Relaxed point defects in Ba2Y2O5 (C2/m)

Each is one defect in a periodic cell, named by the atoms that it adds and removes. Nearby atoms may have rearranged, and its site needn't be the most stable one. Unless it was free, the lattice is the bulk crystal's, which may come from another functional.

Cr in place of one Y atom (Ba16CrO40Y15, charge +3), loosely relaxed in r2SCAN:
72
Lattice="3.9297 -8.5982 -5.8923 -3.9297 -8.5982 5.8923 -12.3456 0 0.0025" pbc="T T T"
Ba -3.994 -8.597 -5.728
O -8.307 -8.599 -5.044
O 1.105 -8.598 -4.401
O -4.712 -10.784 -4.295
O -4.713 -6.406 -4.294
O -1.949 -8.6 -3.592
Y -2.48 -10.812 -3.506
Y -2.48 -6.387 -3.504
O -7.968 -10.445 -3.441
O -7.967 -6.75 -3.439
Cr -8.117 -8.6 -3.33
Y 0.048 -8.599 -2.568
O -6.571 -8.599 -2.472
Y 0.217 -12.957 -2.449
Y -5.845 -10.847 -2.419
Y -5.846 -6.352 -2.42
Y 0.218 -4.241 -2.448
O -6.622 -12.894 -2.35
O -0.417 -10.804 -2.291
O -9.37 -8.597 -2.25
O -0.416 -6.394 -2.29
O -6.62 -4.303 -2.347
O -3.685 -10.826 -1.652
O -3.685 -6.381 -1.65
O -9.884 -12.926 -1.624
O -9.885 -4.28 -1.624
Ba -4.44 -8.6 -0.253
O -12.104 -8.601 -0.153
Ba -10.645 -15.016 -0.139
Ba -4.456 -12.935 -0.126
Ba -10.655 -10.809 -0.135
O -6.199 -10.686 -0.133
O -6.198 -6.515 -0.132
Ba -10.654 -6.392 -0.137
Ba -4.458 -4.267 -0.126
Ba -10.643 -2.185 -0.14
O -6.217 -14.996 -0.029
O -6.218 -2.202 -0.029
O -12.278 -12.949 0.131
Ba -7.844 -12.839 0.121
Ba -1.661 -10.786 0.072
Ba -7.86 -8.598 0.144
Ba -1.662 -6.411 0.073
Ba -7.845 -4.359 0.123
O -12.278 -4.25 0.129
Ba -1.738 -15.139 0.347
Ba -1.737 -2.058 0.345
O -2.413 -8.597 1.46
O -2.474 -12.871 1.628
O -8.631 -10.679 1.64
O -8.63 -6.511 1.639
O -2.474 -4.32 1.627
O -5.722 -8.601 2.135
O -5.725 -12.823 2.248
O -11.966 -10.746 2.242
O -11.967 -6.454 2.239
O -5.726 -4.378 2.248
Y -12.579 -12.845 2.443
Y -12.573 -8.599 2.441
Y -12.579 -4.355 2.442
Y -6.42 -10.715 2.506
Y -6.419 -6.485 2.506
Y -3.655 -8.598 3.212
Y -9.893 -10.741 3.453
Y -9.892 -6.456 3.452
O -10.611 -8.598 3.628
O -4.344 -10.643 3.779
O -4.344 -6.552 3.779
O -13.947 -8.603 4.239
O -7.614 -10.743 4.316
O -7.615 -6.466 4.315
Ba -8.545 -8.601 5.678

Cr in place of one Y atom (Ba16CrO40Y15, charge +1, atomic moments summing to 1.8 μB), loosely relaxed in r2SCAN:
72
Lattice="3.9297 -8.5982 -5.8923 -3.9297 -8.5982 5.8923 -12.3456 0 0.0025" pbc="T T T"
Ba -4.021 -8.598 -5.712
O -8.325 -8.599 -5.113
O 1.068 -8.596 -4.442
O -4.727 -10.782 -4.265
O -4.729 -6.409 -4.266
O -1.923 -8.6 -3.566
Y -2.491 -10.791 -3.469
Y -2.492 -6.407 -3.469
O -8.036 -10.669 -3.441
O -8.038 -6.532 -3.437
Cr -8.227 -8.597 -3.308
Y 0.143 -8.6 -2.541
Y 0.219 -12.964 -2.415
Y -5.944 -10.829 -2.417
O -6.613 -8.598 -2.435
Y -5.941 -6.37 -2.416
Y 0.218 -4.234 -2.415
O -6.604 -12.932 -2.291
O -0.402 -10.791 -2.288
O -0.403 -6.407 -2.288
O -6.605 -4.267 -2.291
O -9.543 -8.603 -2.093
O -9.888 -12.976 -1.604
O -3.685 -10.815 -1.621
O -3.686 -6.392 -1.621
O -9.889 -4.228 -1.604
Ba -4.458 -8.601 -0.269
Ba -10.621 -10.767 -0.202
Ba -10.623 -6.432 -0.2
Ba -10.705 -15.052 -0.062
Ba -4.464 -12.934 -0.128
O -6.205 -10.715 -0.101
O -12.161 -8.599 -0.089
O -6.205 -6.483 -0.099
Ba -4.464 -4.267 -0.128
Ba -10.704 -2.148 -0.061
O -6.235 -15.01 0.002
O -6.235 -2.189 0
O -12.302 -12.91 0.066
Ba -7.866 -12.872 0.135
Ba -1.649 -10.785 0.093
Ba -7.865 -8.598 0.091
Ba -1.649 -6.41 0.091
O -12.302 -4.29 0.066
Ba -7.867 -4.325 0.136
Ba -1.722 -15.158 0.386
Ba -1.723 -2.037 0.389
O -2.447 -8.594 1.477
O -2.481 -12.866 1.642
O -8.644 -10.688 1.627
O -8.644 -6.502 1.626
O -2.481 -4.327 1.642
O -5.72 -8.6 2.148
O -11.929 -10.742 2.216
O -11.93 -6.458 2.216
O -5.742 -12.832 2.272
O -5.742 -4.367 2.272
Y -12.57 -8.599 2.422
Y -12.584 -12.891 2.463
Y -6.432 -10.714 2.499
Y -6.431 -6.485 2.498
Y -12.584 -4.306 2.463
Y -3.654 -8.599 3.248
Y -9.9 -10.737 3.438
Y -9.899 -6.462 3.438
O -10.631 -8.599 3.641
O -4.36 -10.647 3.764
O -4.358 -6.55 3.761
O -13.932 -8.603 4.242
O -7.634 -10.741 4.304
O -7.634 -6.465 4.304
Ba -8.578 -8.6 5.669

Cr in place of one Y atom (Ba16CrO40Y15, charge -1, atomic moments summing to 3.3 μB), loosely relaxed in r2SCAN:
72
Lattice="3.9297 -8.5982 -5.8923 -3.9297 -8.5982 5.8923 -12.3456 0 0.0025" pbc="T T T"
O -8.368 -8.598 -5.767
Ba -3.994 -8.597 -5.715
O 1.112 -8.598 -4.433
O -4.678 -10.799 -4.285
O -4.679 -6.392 -4.284
Cr -7.862 -8.596 -3.783
O -7.884 -10.652 -3.678
O -1.957 -8.6 -3.656
O -7.879 -6.543 -3.682
Y -2.479 -10.761 -3.456
Y -2.48 -6.438 -3.456
Y -5.892 -10.778 -2.451
Y 0.266 -8.6 -2.49
Y 0.214 -12.9 -2.412
Y -5.891 -6.419 -2.448
Y 0.214 -4.3 -2.412
O -6.59 -12.893 -2.292
O -6.453 -8.598 -2.294
O -6.59 -4.304 -2.291
O -0.442 -10.748 -2.237
O -0.443 -6.451 -2.236
O -9.859 -12.839 -1.623
O -3.685 -10.79 -1.614
O -3.683 -6.416 -1.613
O -9.86 -4.364 -1.622
O -10.072 -8.607 -1.524
Ba -10.622 -15.007 -0.181
Ba -10.624 -2.193 -0.175
Ba -4.447 -12.936 -0.126
Ba -10.679 -10.717 -0.119
Ba -7.905 -8.597 -0.062
Ba -4.506 -8.601 -0.149
Ba -10.679 -6.487 -0.122
Ba -4.447 -4.265 -0.126
O -6.214 -15.01 -0.045
O -12.338 -12.903 0.025
O -6.179 -10.743 -0.03
O -6.176 -6.454 -0.028
O -12.337 -4.295 0.026
O -6.214 -2.189 -0.043
Ba -7.847 -12.849 0.118
Ba -7.847 -4.349 0.118
Ba -1.705 -10.748 0.16
O -12.428 -8.6 0.151
Ba -1.704 -6.448 0.163
Ba -1.666 -15.188 0.306
Ba -1.666 -2.007 0.305
O -2.473 -12.911 1.648
O -8.648 -10.703 1.62
O -2.55 -8.596 1.62
O -8.648 -6.487 1.62
O -2.472 -4.277 1.648
O -5.738 -12.878 2.257
O -11.975 -10.785 2.305
O -5.754 -8.6 2.255
O -11.974 -6.414 2.305
O -5.738 -4.322 2.257
Y -12.563 -12.954 2.428
Y -12.593 -8.599 2.448
Y -12.562 -4.244 2.427
Y -6.425 -10.728 2.458
Y -6.426 -6.471 2.46
Y -9.901 -10.755 3.445
Y -3.707 -8.599 3.442
Y -9.902 -6.444 3.446
O -10.586 -8.599 3.614
O -4.353 -10.733 3.687
O -4.355 -6.464 3.688
O -7.629 -10.761 4.284
O -13.859 -8.605 4.269
O -7.63 -6.444 4.287
Ba -8.537 -8.6 5.669

Cr in place of one Y atom (Ba16CrO40Y15, atomic moments summing to 2.7 μB), loosely relaxed in r2SCAN:
72
Lattice="3.9297 -8.5982 -5.8923 -3.9297 -8.5982 5.8923 -12.3456 0 0.0025" pbc="T T T"
Ba -4.01 -8.599 -5.729
O -8.323 -8.598 -5.318
O 1.118 -8.596 -4.451
O -4.732 -10.753 -4.252
O -4.732 -6.437 -4.254
O -1.894 -8.6 -3.587
Y -2.487 -10.769 -3.454
O -8.05 -10.674 -3.5
O -8.049 -6.526 -3.497
Y -2.487 -6.429 -3.454
Cr -8.307 -8.597 -3.379
Y 0.239 -8.599 -2.526
Y 0.228 -12.949 -2.412
Y -5.967 -10.78 -2.413
Y -5.963 -6.419 -2.414
Y 0.226 -4.25 -2.411
O -6.609 -12.913 -2.284
O -0.392 -10.772 -2.279
O -6.619 -8.598 -2.298
O -0.393 -6.426 -2.278
O -6.61 -4.286 -2.283
O -9.67 -8.601 -1.889
O -9.881 -12.957 -1.61
O -3.692 -10.787 -1.611
O -3.691 -6.419 -1.61
O -9.881 -4.249 -1.61
Ba -10.61 -10.737 -0.213
Ba -4.477 -8.6 -0.218
Ba -10.612 -6.463 -0.212
Ba -10.703 -15.065 -0.062
Ba -4.468 -12.925 -0.131
Ba -4.466 -4.276 -0.131
Ba -10.703 -2.136 -0.061
O -6.232 -15.021 0.002
O -12.311 -12.907 0.043
O -6.193 -10.75 -0.047
O -12.229 -8.6 -0.024
O -6.193 -6.449 -0.047
O -12.31 -4.292 0.043
O -6.231 -2.179 0.003
Ba -7.873 -12.893 0.141
Ba -1.649 -10.774 0.101
Ba -7.874 -8.599 0.056
Ba -1.647 -6.422 0.103
Ba -7.874 -4.302 0.142
Ba -1.705 -15.155 0.331
Ba -1.705 -2.04 0.331
O -2.465 -8.596 1.523
O -2.481 -12.871 1.636
O -8.649 -10.718 1.619
O -8.648 -6.473 1.618
O -2.48 -4.318 1.636
O -11.927 -10.749 2.226
O -5.718 -8.6 2.189
O -11.926 -6.451 2.227
O -5.743 -12.858 2.279
O -5.743 -4.341 2.279
Y -12.586 -12.905 2.448
Y -12.562 -8.599 2.419
Y -12.584 -4.292 2.448
Y -6.425 -10.726 2.47
Y -6.424 -6.473 2.47
Y -3.658 -8.599 3.309
Y -9.896 -10.752 3.431
Y -9.895 -6.448 3.43
O -10.598 -8.599 3.628
O -4.351 -10.674 3.73
O -4.351 -6.522 3.73
O -13.892 -8.603 4.244
O -7.641 -10.744 4.285
O -7.64 -6.462 4.285
Ba -8.558 -8.6 5.675

Cr in place of one Y atom (Ba16CrO40Y15, charge +2, atomic moments summing to 0.9 μB), loosely relaxed in r2SCAN:
72
Lattice="3.9297 -8.5982 -5.8923 -3.9297 -8.5982 5.8923 -12.3456 0 0.0025" pbc="T T T"
Ba -4.013 -8.598 -5.711
O -8.284 -8.599 -5.088
O 1.085 -8.599 -4.392
O -4.715 -10.799 -4.285
O -4.715 -6.391 -4.286
O -1.951 -8.599 -3.583
Y -2.498 -10.813 -3.488
O -7.995 -10.567 -3.473
O -7.996 -6.63 -3.472
Y -2.499 -6.384 -3.487
Cr -8.174 -8.601 -3.336
O -6.576 -8.599 -2.478
Y 0.043 -8.599 -2.544
Y 0.216 -12.957 -2.43
Y -5.9 -10.835 -2.426
Y -5.901 -6.364 -2.428
Y 0.216 -4.241 -2.431
O -6.62 -12.914 -2.325
O -0.429 -10.801 -2.287
O -0.428 -6.397 -2.287
O -6.62 -4.283 -2.323
O -9.382 -8.599 -2.178
O -9.885 -12.932 -1.616
O -3.687 -10.82 -1.637
O -3.688 -6.387 -1.637
O -9.886 -4.272 -1.616
Ba -4.448 -8.6 -0.277
Ba -10.647 -10.782 -0.161
Ba -10.648 -6.418 -0.162
Ba -10.671 -15.029 -0.105
Ba -4.464 -12.934 -0.133
O -6.205 -10.702 -0.123
O -12.134 -8.6 -0.133
O -6.204 -6.497 -0.123
Ba -4.465 -4.268 -0.134
Ba -10.671 -2.17 -0.106
O -6.227 -15.004 -0.021
O -6.227 -2.194 -0.021
O -12.289 -12.92 0.091
Ba -7.854 -12.846 0.124
Ba -1.668 -10.794 0.087
Ba -7.851 -8.598 0.115
Ba -1.668 -6.402 0.086
Ba -7.855 -4.35 0.125
O -12.288 -4.278 0.092
Ba -1.727 -15.151 0.37
Ba -1.727 -2.046 0.367
O -2.43 -8.595 1.465
O -2.481 -12.882 1.632
O -8.643 -10.681 1.634
O -8.642 -6.509 1.633
O -2.481 -4.31 1.632
O -5.723 -8.6 2.136
O -11.955 -10.75 2.226
O -11.956 -6.45 2.226
O -5.736 -12.823 2.258
O -5.736 -4.376 2.257
Y -12.579 -8.599 2.441
Y -12.583 -12.888 2.451
Y -6.43 -10.714 2.503
Y -6.43 -6.485 2.503
Y -12.583 -4.311 2.451
Y -3.656 -8.599 3.226
Y -9.9 -6.46 3.449
Y -9.901 -10.739 3.45
O -10.629 -8.598 3.64
O -4.353 -10.646 3.767
O -4.352 -6.551 3.766
O -13.942 -8.602 4.239
O -7.623 -10.738 4.312
O -7.623 -6.468 4.312
Ba -8.554 -8.6 5.674

Na in place of one Y atom (Ba16NaO40Y15, charge -2), relaxed in r2SCAN:
72
Lattice="3.9297 -8.5982 -5.8923 -3.9297 -8.5982 5.8923 -12.3456 0 0.0025" pbc="T T T"
Ba -3.953 -8.598 -5.738
O 1.247 -8.595 -4.368
O -4.7 -10.763 -4.289
O -4.7 -6.428 -4.289
O -7.896 -10.856 -3.658
O -7.898 -6.347 -3.656
O -1.895 -8.6 -3.624
Y -2.48 -10.75 -3.45
Na -8.606 -8.593 -3.37
Y -2.48 -6.448 -3.45
Y -5.955 -10.751 -2.471
Y 0.264 -8.599 -2.454
Y -5.954 -6.447 -2.47
Y 0.223 -12.898 -2.42
Y 0.223 -4.3 -2.421
O -0.429 -10.744 -2.259
O -0.43 -6.452 -2.258
O -6.567 -12.939 -2.222
O -6.32 -8.598 -2.163
O -6.568 -4.259 -2.222
O -9.869 -12.92 -1.604
O -3.682 -10.795 -1.611
O -3.683 -6.411 -1.612
O -9.869 -4.289 -1.603
O -10.002 -8.605 -1.515
Ba -4.478 -8.602 -0.165
Ba -10.686 -15.07 -0.119
Ba -4.461 -12.921 -0.138
Ba -10.652 -10.735 -0.142
Ba -10.652 -6.468 -0.143
Ba -4.458 -4.278 -0.138
Ba -10.685 -2.131 -0.122
O -6.183 -15.046 0
O -0.018 -12.882 -0.025
O -6.171 -10.774 0.014
Ba -7.854 -8.598 -0.002
O -0.057 -8.599 0.049
O -6.17 -6.423 0.015
O -0.016 -4.318 -0.025
O -6.183 -2.153 -0.001
Ba -7.859 -12.895 0.127
Ba -1.691 -10.75 0.136
Ba -1.691 -6.446 0.136
Ba -7.858 -4.301 0.126
Ba -1.652 -15.16 0.236
Ba -1.65 -2.034 0.24
O -2.47 -12.905 1.637
O -8.644 -10.722 1.609
O -2.453 -8.594 1.614
O -8.644 -6.467 1.608
O -2.469 -4.285 1.638
O -5.756 -12.904 2.25
O -5.768 -8.599 2.235
O -5.756 -4.295 2.249
O -11.91 -10.747 2.259
O -11.91 -6.453 2.259
Y -12.572 -12.902 2.436
Y -6.407 -10.746 2.432
Y -12.585 -8.6 2.43
Y -6.407 -6.452 2.43
Y -12.572 -4.298 2.435
Y -3.726 -8.599 3.425
Y -9.861 -10.742 3.451
Y -9.861 -6.457 3.45
O -4.361 -10.764 3.598
O -10.539 -8.599 3.639
O -4.362 -6.433 3.597
O -7.618 -10.75 4.279
O -13.777 -8.603 4.285
O -7.619 -6.454 4.278
Ba -8.474 -8.6 5.733
O -3.992 -8.598 5.651

Na in place of one Y atom (Ba16NaO40Y15), loosely relaxed in r2SCAN:
72
Lattice="3.9297 -8.5982 -5.8923 -3.9297 -8.5982 5.8923 -12.3456 0 0.0025" pbc="T T T"
Ba -3.945 -8.598 -5.715
O -4.7 -10.787 -4.285
O -4.701 -6.404 -4.284
O -7.872 -10.872 -3.678
O 1.655 -8.595 -3.737
O -7.872 -6.328 -3.68
Na -8.301 -8.602 -3.582
O -1.933 -8.599 -3.601
Y -2.528 -10.796 -3.448
Y -2.529 -6.401 -3.447
Y -5.951 -10.763 -2.462
Y -5.952 -6.436 -2.461
Y 0.194 -12.908 -2.441
Y 0.194 -4.29 -2.441
O -10.219 -8.607 -2.277
Y -0.095 -8.599 -2.282
O -6.574 -12.957 -2.203
O -0.53 -10.777 -2.211
O -6.347 -8.599 -2.176
O -0.529 -6.42 -2.21
O -6.573 -4.24 -2.203
O -9.871 -12.901 -1.599
O -3.704 -10.811 -1.595
O -3.704 -6.395 -1.594
O -9.871 -4.307 -1.6
Ba -4.486 -12.952 -0.15
Ba -10.688 -10.79 -0.171
Ba -4.459 -8.6 -0.188
Ba -10.688 -6.41 -0.171
Ba -4.487 -4.249 -0.151
Ba -10.639 -15.059 -0.148
Ba -10.639 -2.141 -0.149
O -6.136 -15.092 0.03
O -0.011 -12.884 -0.017
O -6.206 -10.738 0.009
O -12.276 -8.599 -0.037
Ba -7.865 -8.597 -0.02
O -6.206 -6.46 0.01
O -0.009 -4.313 -0.015
O -6.136 -2.105 0.029
Ba -7.852 -12.876 0.142
Ba -7.851 -4.321 0.141
Ba -1.598 -15.101 0.234
Ba -1.75 -10.813 0.209
Ba -1.75 -6.381 0.21
Ba -1.598 -2.096 0.234
O -2.482 -12.941 1.638
O -8.674 -10.681 1.58
O -2.391 -8.593 1.605
O -8.673 -6.507 1.582
O -2.483 -4.249 1.639
O -5.77 -12.879 2.239
O -11.893 -10.734 2.227
O -5.755 -8.599 2.187
O -11.892 -6.466 2.227
O -5.77 -4.32 2.239
Y -6.412 -10.721 2.428
Y -6.412 -6.476 2.428
Y -12.543 -12.898 2.471
Y -12.569 -8.6 2.459
Y -12.544 -4.301 2.472
Y -9.849 -10.718 3.449
Y -3.713 -8.599 3.429
Y -9.849 -6.481 3.45
O -4.366 -10.759 3.6
O -4.365 -6.438 3.599
O -10.506 -8.599 3.706
O -7.608 -10.679 4.296
O -13.78 -8.603 4.282
O -7.607 -6.527 4.296
O -4.039 -8.599 5.664
Ba -8.396 -8.6 5.823

Ni in place of one Y atom (Ba16NiO40Y15, charge -1, atomic moments summing to 1.9 μB), loosely relaxed in r2SCAN:
72
Lattice="3.9297 -8.5982 -5.8923 -3.9297 -8.5982 5.8923 -12.3456 0 0.0025" pbc="T T T"
Ba -3.953 -8.598 -5.758
O 1.172 -8.596 -4.414
O -4.725 -10.741 -4.262
O -4.724 -6.45 -4.262
O -1.87 -8.6 -3.624
O -8.025 -10.643 -3.539
O -8.024 -6.556 -3.54
Y -2.491 -10.745 -3.447
Y -2.491 -6.453 -3.446
Ni -8.353 -8.599 -3.044
Y 0.262 -8.598 -2.487
Y 0.24 -12.915 -2.433
Y -5.955 -10.754 -2.418
Y -5.954 -6.443 -2.418
Y 0.239 -4.283 -2.434
O -6.603 -12.892 -2.285
O -0.418 -10.752 -2.252
O -0.418 -6.444 -2.251
O -6.604 -4.305 -2.284
O -6.519 -8.598 -2.192
O -9.811 -8.603 -1.714
O -9.877 -12.944 -1.619
O -3.691 -10.774 -1.606
O -3.691 -6.433 -1.605
O -9.878 -4.264 -1.619
Ba -10.631 -10.745 -0.18
Ba -4.478 -8.601 -0.157
Ba -10.632 -6.455 -0.18
Ba -10.687 -15.1 -0.108
Ba -4.449 -12.938 -0.132
Ba -4.449 -4.263 -0.132
Ba -10.688 -2.101 -0.108
O -6.218 -15.033 -0.037
O -12.306 -12.923 0.047
O -6.178 -10.766 -0.012
O -12.268 -8.6 0.002
O -6.178 -6.431 -0.012
O -12.305 -4.276 0.048
O -6.218 -2.166 -0.035
Ba -7.866 -12.907 0.126
Ba -1.666 -10.765 0.136
Ba -7.867 -8.598 0.13
Ba -1.667 -6.431 0.137
Ba -7.867 -4.289 0.126
Ba -1.653 -15.207 0.273
Ba -1.653 -1.989 0.274
O -2.47 -12.905 1.626
O -8.651 -10.748 1.61
O -2.434 -8.595 1.559
O -8.651 -6.444 1.61
O -2.47 -4.285 1.626
O -5.761 -12.914 2.247
O -11.926 -10.768 2.238
O -5.768 -8.599 2.225
O -11.926 -6.432 2.239
O -5.76 -4.285 2.248
Y -12.577 -12.935 2.431
Y -12.56 -8.599 2.412
Y -12.576 -4.263 2.43
Y -6.401 -10.761 2.455
Y -6.401 -6.437 2.455
Y -9.891 -10.764 3.428
Y -3.711 -8.599 3.408
Y -9.891 -6.436 3.428
O -4.355 -10.763 3.587
O -10.536 -8.599 3.593
O -4.355 -6.434 3.587
O -7.631 -10.765 4.273
O -13.768 -8.604 4.255
O -7.63 -6.44 4.273
O -3.974 -8.599 5.613
Ba -8.498 -8.6 5.669

Ni in place of one Y atom (Ba16NiO40Y15, charge +1, atomic moments summing to 1.8 μB), loosely relaxed in r2SCAN:
72
Lattice="3.9297 -8.5982 -5.8923 -3.9297 -8.5982 5.8923 -12.3456 0 0.0025" pbc="T T T"
Ba -3.968 -8.598 -5.715
O -8.243 -8.6 -5.491
O 1.13 -8.597 -4.364
O -4.672 -10.79 -4.293
O -4.671 -6.4 -4.293
Ni -7.767 -8.599 -3.758
O -7.865 -10.533 -3.657
O -7.864 -6.665 -3.658
O -1.969 -8.6 -3.639
Y -2.482 -10.793 -3.474
Y -2.483 -6.407 -3.471
Y 0.112 -8.6 -2.51
Y 0.209 -12.924 -2.435
Y -5.875 -10.802 -2.448
O -6.532 -8.598 -2.395
Y -5.874 -6.395 -2.448
Y 0.209 -4.275 -2.435
O -6.606 -12.888 -2.335
O -6.606 -4.309 -2.334
O -0.467 -10.785 -2.237
O -0.466 -6.413 -2.237
O -9.857 -12.852 -1.633
O -3.676 -10.809 -1.629
O -3.676 -6.397 -1.627
O -9.856 -4.355 -1.634
O -10.311 -8.605 -1.315
Ba -10.59 -14.998 -0.195
Ba -4.477 -8.6 -0.224
Ba -10.59 -2.203 -0.194
O -6.204 -15.004 -0.061
Ba -4.429 -12.954 -0.148
Ba -10.668 -10.851 -0.074
O -6.192 -10.712 -0.103
O -6.191 -6.485 -0.104
Ba -10.669 -6.353 -0.077
Ba -4.429 -4.245 -0.148
O -6.204 -2.195 -0.061
O -12.312 -8.6 0.029
Ba -7.9 -8.597 -0.017
O -12.322 -12.952 0.069
Ba -7.818 -12.841 0.12
Ba -1.697 -10.809 0.137
Ba -1.696 -6.387 0.136
Ba -7.819 -4.356 0.12
O -12.321 -4.247 0.07
Ba -1.65 -15.197 0.344
Ba -1.652 -2 0.344
O -2.442 -8.596 1.511
O -2.474 -12.928 1.637
O -8.624 -10.686 1.633
O -8.624 -6.504 1.634
O -2.474 -4.265 1.637
O -5.723 -12.842 2.235
O -5.705 -8.6 2.178
O -5.724 -4.358 2.234
O -11.991 -10.782 2.297
O -11.991 -6.417 2.297
Y -12.56 -12.935 2.431
Y -12.56 -4.261 2.432
Y -6.416 -10.71 2.472
Y -12.571 -8.599 2.466
Y -6.418 -6.49 2.474
Y -3.646 -8.6 3.302
Y -9.883 -10.749 3.455
Y -9.884 -6.449 3.456
O -10.588 -8.599 3.614
O -4.322 -10.684 3.707
O -4.322 -6.514 3.706
O -13.883 -8.602 4.238
O -7.605 -10.731 4.294
O -7.605 -6.475 4.297
Ba -8.507 -8.601 5.69

Ni in place of one Y atom (Ba16NiO40Y15, charge +3), loosely relaxed in r2SCAN:
72
Lattice="3.9297 -8.5982 -5.8923 -3.9297 -8.5982 5.8923 -12.3456 0 0.0025" pbc="T T T"
Ba -3.954 -8.598 -5.696
O -8.235 -8.601 -5.444
O -4.658 -10.805 -4.306
O 1.163 -8.597 -4.317
O -4.656 -6.387 -4.304
Ni -7.807 -8.598 -3.71
O -7.901 -10.508 -3.61
O -1.987 -8.6 -3.637
O -7.897 -6.687 -3.615
Y -2.486 -10.817 -3.464
Y -2.486 -6.384 -3.463
Y 0.017 -8.599 -2.578
Y 0.198 -12.945 -2.454
Y -5.873 -10.825 -2.466
Y -5.874 -6.37 -2.467
Y 0.197 -4.251 -2.453
O -6.597 -12.903 -2.354
O -6.514 -8.598 -2.428
O -6.597 -4.292 -2.354
O -0.48 -10.792 -2.237
O -0.479 -6.405 -2.236
O -9.87 -12.91 -1.636
O -3.693 -10.822 -1.627
O -3.693 -6.381 -1.626
O -9.87 -4.296 -1.637
O -10.749 -8.602 -0.907
Ba -4.444 -8.6 -0.257
Ba -10.588 -15.032 -0.192
Ba -10.588 -2.17 -0.193
Ba -4.421 -12.958 -0.148
O -6.225 -10.678 -0.148
O -12.048 -8.599 -0.106
O -6.23 -6.524 -0.149
Ba -4.423 -4.243 -0.146
O -6.192 -15.006 -0.049
Ba -10.643 -10.992 -0.05
Ba -7.942 -8.599 -0.01
Ba -10.645 -6.211 -0.049
O -6.191 -2.191 -0.047
O -12.324 -12.984 0.084
Ba -7.787 -12.861 0.087
Ba -1.679 -10.851 0.135
Ba -1.681 -6.344 0.135
Ba -7.789 -4.339 0.09
O -12.324 -4.216 0.085
Ba -1.645 -15.199 0.347
Ba -1.648 -1.998 0.346
O -2.315 -8.597 1.456
O -2.475 -12.93 1.63
O -8.602 -10.692 1.624
O -8.602 -6.502 1.624
O -2.476 -4.26 1.631
O -5.681 -8.601 2.119
O -5.734 -12.824 2.221
O -5.736 -4.379 2.221
O -11.984 -10.772 2.264
O -11.985 -6.426 2.266
Y -12.566 -12.93 2.447
Y -12.567 -4.264 2.447
Y -6.412 -10.69 2.472
Y -12.542 -8.6 2.522
Y -6.411 -6.511 2.475
Y -3.615 -8.601 3.23
Y -9.871 -10.736 3.446
Y -9.871 -6.46 3.444
O -10.571 -8.597 3.644
O -4.32 -10.658 3.699
O -4.316 -6.54 3.695
O -13.879 -8.604 4.233
O -7.621 -10.724 4.289
O -7.619 -6.482 4.291
Ba -8.488 -8.601 5.686

Ni in place of one Y atom (Ba16NiO40Y15, charge -3), loosely relaxed in r2SCAN:
72
Lattice="3.9297 -8.5982 -5.8923 -3.9297 -8.5982 5.8923 -12.3456 0 0.0025" pbc="T T T"
Ba -3.976 -8.618 -5.733
O 1.097 -8.603 -4.43
O -4.696 -10.808 -4.308
O -4.734 -6.442 -4.299
O -7.853 -10.955 -3.674
O -7.908 -6.383 -3.739
O -1.939 -8.62 -3.621
Y -2.495 -10.784 -3.473
Y -2.511 -6.459 -3.464
Ni -8.953 -7.398 -2.623
Y -5.954 -10.787 -2.496
Y 0.211 -8.577 -2.494
Y -5.963 -6.499 -2.453
Y 0.212 -12.914 -2.426
Y 0.195 -4.291 -2.414
O -0.423 -10.747 -2.286
O -0.493 -6.455 -2.272
O -6.551 -12.991 -2.194
O -6.584 -4.293 -2.24
O -6.099 -8.646 -2.138
O -9.865 -12.926 -1.604
O -3.671 -10.873 -1.623
O -9.995 -8.557 -1.608
O -3.695 -6.407 -1.617
O -9.908 -4.111 -1.599
Ba -10.698 -15.093 -0.156
Ba -10.652 -10.717 -0.19
Ba -4.441 -8.644 -0.167
Ba -10.646 -6.433 -0.187
Ba -4.464 -12.964 -0.138
O -0.018 -12.884 -0.054
Ba -7.817 -8.595 -0.062
Ba -4.434 -4.275 -0.142
O -0.049 -4.345 -0.059
Ba -10.705 -2.101 -0.112
O -6.206 -15.08 0.009
O -6.16 -10.81 0.028
O -0.026 -8.611 0.016
O -6.201 -2.194 -0.012
Ba -7.867 -12.911 0.125
Ba -1.685 -10.785 0.111
Ba -1.694 -6.457 0.124
O -6.104 -6.443 0.055
Ba -7.86 -4.368 0.095
Ba -1.663 -15.222 0.285
Ba -1.597 -1.961 0.378
O -2.482 -12.892 1.635
O -8.676 -10.749 1.576
O -2.412 -8.63 1.603
O -8.644 -6.498 1.597
O -2.461 -4.302 1.646
O -5.783 -12.916 2.245
O -11.916 -10.778 2.221
O -5.767 -8.616 2.218
O -5.749 -4.311 2.247
O -11.909 -6.481 2.257
Y -6.417 -10.757 2.427
Y -12.575 -8.623 2.415
Y -6.396 -6.47 2.423
Y -12.571 -4.34 2.435
Y -12.626 -12.921 2.463
Y -9.88 -10.785 3.415
Y -3.739 -8.616 3.388
Y -9.859 -6.486 3.428
O -4.386 -10.772 3.58
O -10.551 -8.636 3.625
O -4.349 -6.446 3.555
O -7.642 -10.771 4.259
O -13.765 -8.598 4.272
O -7.631 -6.483 4.266
O -4.027 -8.589 5.556
Ba -8.523 -8.638 5.663
